Relaxed structures: Fm-3m Pd(111) on P63mc InN(0001)A

7 cells of Pd(111) on 4 of InN(0001)A, with [12-3] along [11-20]; the film is strained by −2.9% and −2.9% in the plane and +3.1% along its normal. The learned potential PET-MAD placed the film on the substrate, for up to three pairs of terminations. DFT then relaxed up to 6 Å on each side of the interface, with the rest of the substrate held and the rest of the film rigid, and the same atoms of each slab alone.

The interface (In32N32Pd42), relaxed in r2SCAN+rVV10:
106
Lattice="7.0808 0 0 -3.5404 6.1322 0 0 0 48" pbc="T T F"
N 3.545 2.076 6.574
N -1.799 5.09 6.578
N 1.802 5.083 6.581
In 1.969 0.907 7.194
In 5.117 0.903 7.192
In 3.544 4.084 7.157
In -0.001 4.304 7.193
N 5.324 1.029 9.348
N 0 4.071 9.35
N 1.759 1.03 9.35
N 3.54 4.085 9.378
In 0 2.042 10.047
In 3.541 2.064 10.03
In -1.789 5.098 10.029
In 1.789 5.098 10.028
N 0 2.044 12.196
N 3.54 2.044 12.196
N -1.77 5.11 12.196
N 1.77 5.11 12.196
In 1.77 1.022 12.891
In 5.311 1.022 12.891
In 0 4.088 12.891
In 3.54 4.088 12.891
N 1.77 1.022 15.058
N 5.311 1.022 15.058
N 0 4.088 15.058
N 3.54 4.088 15.058
In 0 2.044 15.752
In 3.54 2.044 15.752
In -1.77 5.11 15.752
In 1.77 5.11 15.752
N 0 2.044 17.919
N 3.54 2.044 17.919
N -1.77 5.11 17.919
N 1.77 5.11 17.919
In 1.77 1.022 18.614
In 5.311 1.022 18.614
In 0 4.088 18.614
In 3.54 4.088 18.614
N 1.77 1.022 20.781
N 5.311 1.022 20.781
N 0 4.088 20.781
N 3.54 4.088 20.781
In 0 2.044 21.475
In 3.54 2.044 21.475
In -1.77 5.11 21.475
In 1.77 5.11 21.475
N 3.55 2.06 23.63
N -1.789 5.097 23.632
N 1.788 5.109 23.633
N 0.011 2.047 23.672
In 1.81 1.002 24.301
In 5.293 1.013 24.31
In 0.003 4.126 24.298
In 3.535 4.083 24.381
N 1.847 0.985 26.461
N 5.295 1.018 26.48
N 0.006 4.154 26.461
N 3.521 4.075 26.56
In 0.033 2.05 26.849
In -1.77 5.095 27.28
In 1.755 5.138 27.32
In 3.554 2.025 27.353
N 0.467 2.297 28.94
Pd 4.057 0.265 29.639
Pd 4.572 2.918 29.807
Pd 2.094 2.013 29.912
Pd 2.568 4.65 29.875
Pd -2.007 5.525 29.899
Pd -0.546 1.097 30.014
Pd 0.007 3.833 29.975
Pd 3.567 1.724 32.153
Pd 4.058 4.355 32.216
Pd -0.486 5.254 32.209
Pd 2.016 6.097 32.217
Pd 1.025 0.853 32.283
Pd -1.011 2.614 32.286
Pd 1.532 3.479 32.28
Pd 2.546 0.573 34.547
Pd 3.056 3.188 34.545
Pd 5.068 1.437 34.551
Pd 0.516 2.318 34.586
Pd -1.506 4.081 34.556
Pd 1.018 4.945 34.566
Pd 3.546 5.816 34.558
Pd 4.066 0.277 36.869
Pd -0.486 1.153 36.869
Pd 2.042 2.029 36.869
Pd 4.571 2.905 36.869
Pd 0.019 3.781 36.869
Pd 2.548 4.657 36.869
Pd -2.004 5.533 36.869
Pd 1.032 0.857 39.165
Pd 3.561 1.733 39.165
Pd -0.991 2.609 39.165
Pd 1.537 3.485 39.165
Pd 4.066 4.361 39.165
Pd -0.486 5.237 39.165
Pd 2.043 6.113 39.165
Pd 2.55 0.567 41.488
Pd 5.079 1.443 41.488
Pd 0.527 2.319 41.488
Pd 3.055 3.195 41.488
Pd -1.496 4.071 41.488
Pd 1.032 4.947 41.488
Pd 3.561 5.823 41.488

The strained slab of Fm-3m Pd(111) alone (Pd42), relaxed in r2SCAN+rVV10:
42
Lattice="7.0808 0 0 -3.5404 6.1322 0 0 0 25.6" pbc="T T F"
Pd 4.06 0.262 7.011
Pd -0.492 1.138 7.011
Pd 2.037 2.014 7.011
Pd 4.566 2.89 7.011
Pd 0.013 3.766 7.012
Pd 2.542 4.642 7.011
Pd -2.01 5.518 7.01
Pd 1.023 0.846 9.33
Pd 3.552 1.722 9.329
Pd -1 2.598 9.331
Pd 1.529 3.474 9.33
Pd 4.058 4.35 9.329
Pd -0.495 5.226 9.329
Pd 2.034 6.101 9.329
Pd 2.544 0.555 11.637
Pd 5.072 1.431 11.637
Pd 0.52 2.307 11.638
Pd 3.049 3.184 11.637
Pd -1.503 4.06 11.637
Pd 1.026 4.935 11.637
Pd 3.555 5.811 11.637
Pd 4.069 0.266 13.945
Pd -0.483 1.142 13.945
Pd 2.046 2.018 13.945
Pd 4.575 2.894 13.945
Pd 0.023 3.77 13.945
Pd 2.552 4.646 13.945
Pd -2.001 5.522 13.945
Pd 1.035 0.846 16.24
Pd 3.564 1.722 16.24
Pd -0.988 2.598 16.24
Pd 1.541 3.474 16.24
Pd 4.07 4.35 16.24
Pd -0.482 5.226 16.24
Pd 2.046 6.102 16.24
Pd 2.553 0.556 18.564
Pd 5.082 1.432 18.564
Pd 0.53 2.308 18.564
Pd 3.059 3.184 18.564
Pd -1.493 4.06 18.564
Pd 1.036 4.936 18.564
Pd 3.565 5.812 18.564

The interface (In32N32Pd42), relaxed in r2SCAN+rVV10:
106
Lattice="7.0808 0 0 -3.5404 6.1322 0 0 0 50.4" pbc="T T F"
In 5.3 1.017 6.959
N 5.31 1.019 9.15
N 1.77 1.018 9.365
N -0.001 4.084 9.36
N 3.542 4.084 9.365
In 0.01 2.048 9.827
In 3.529 2.047 9.831
In -1.77 5.106 9.773
In 1.77 5.094 9.829
N -0.009 2.038 12.028
N 3.55 2.038 12.031
N -1.771 5.11 12.014
N 1.77 5.12 12.03
In 1.77 1.017 12.648
In -0.004 4.089 12.648
In 3.545 4.089 12.648
In 5.311 1.021 12.679
N 1.77 1.022 14.836
N 5.311 1.022 14.836
N 0 4.088 14.836
N 3.54 4.088 14.836
In 0 2.044 15.531
In 3.54 2.044 15.531
In -1.77 5.11 15.531
In 1.77 5.11 15.531
N 0 2.044 17.698
N 3.54 2.044 17.698
N -1.77 5.11 17.698
N 1.77 5.11 17.698
In 1.77 1.022 18.392
In 5.311 1.022 18.392
In 0 4.088 18.392
In 3.54 4.088 18.392
N 1.77 1.022 20.559
N 5.311 1.022 20.559
N 0 4.088 20.559
N 3.54 4.088 20.559
In 0 2.044 21.254
In 3.54 2.044 21.254
In -1.77 5.11 21.254
In 1.77 5.11 21.254
N 0 2.044 23.421
N 3.54 2.044 23.421
N -1.77 5.11 23.421
N 1.77 5.11 23.421
In 1.77 1.022 24.115
In 5.311 1.022 24.115
In 0 4.088 24.115
In 3.54 4.088 24.115
N 5.309 1.023 26.267
N 1.707 1.061 26.294
N 3.537 4.018 26.294
N 0.061 4.123 26.294
In -1.772 5.111 26.819
In 3.537 1.959 27.005
In -0.076 2.091 27.006
In 1.844 5.152 27.007
N -1.774 5.113 28.936
N 3.388 1.849 29.172
N -0.105 2.274 29.175
N 2.011 5.085 29.175
In 1.49 0.972 29.63
In 3.72 3.879 29.632
In 0.087 4.356 29.634
Pd 3.788 1.333 31.199
Pd -0.756 2.182 31.202
Pd 2.254 5.695 31.201
Pd 1.761 3.074 32.049
Pd 1.187 0.435 32.156
Pd 4.338 3.888 32.158
Pd -0.231 4.89 32.16
Pd 5.298 1.025 33.48
Pd 2.795 0.19 34.344
Pd 0.697 1.913 34.32
Pd 3.294 2.734 34.322
Pd -1.257 3.616 34.344
Pd 1.284 4.57 34.325
Pd 3.737 5.413 34.34
Pd -0.29 0.743 36.569
Pd 2.248 1.613 36.623
Pd 4.799 2.467 36.572
Pd 0.245 3.38 36.623
Pd 2.778 4.231 36.623
Pd -1.783 5.118 36.615
Pd 0.762 6.013 36.572
Pd 1.257 0.451 38.911
Pd 3.786 1.327 38.911
Pd -0.766 2.203 38.911
Pd 1.763 3.079 38.911
Pd 4.292 3.955 38.911
Pd -0.26 4.831 38.911
Pd 2.269 5.707 38.911
Pd 2.775 0.155 41.206
Pd 5.304 1.031 41.206
Pd 0.752 1.907 41.206
Pd 3.281 2.783 41.206
Pd -1.271 3.659 41.206
Pd 1.258 4.535 41.206
Pd 3.787 5.411 41.206
Pd -0.259 0.741 43.53
Pd 2.27 1.617 43.53
Pd 4.799 2.493 43.53
Pd 0.247 3.369 43.53
Pd 2.776 4.245 43.53
Pd -1.776 5.122 43.53
Pd 0.753 5.997 43.53
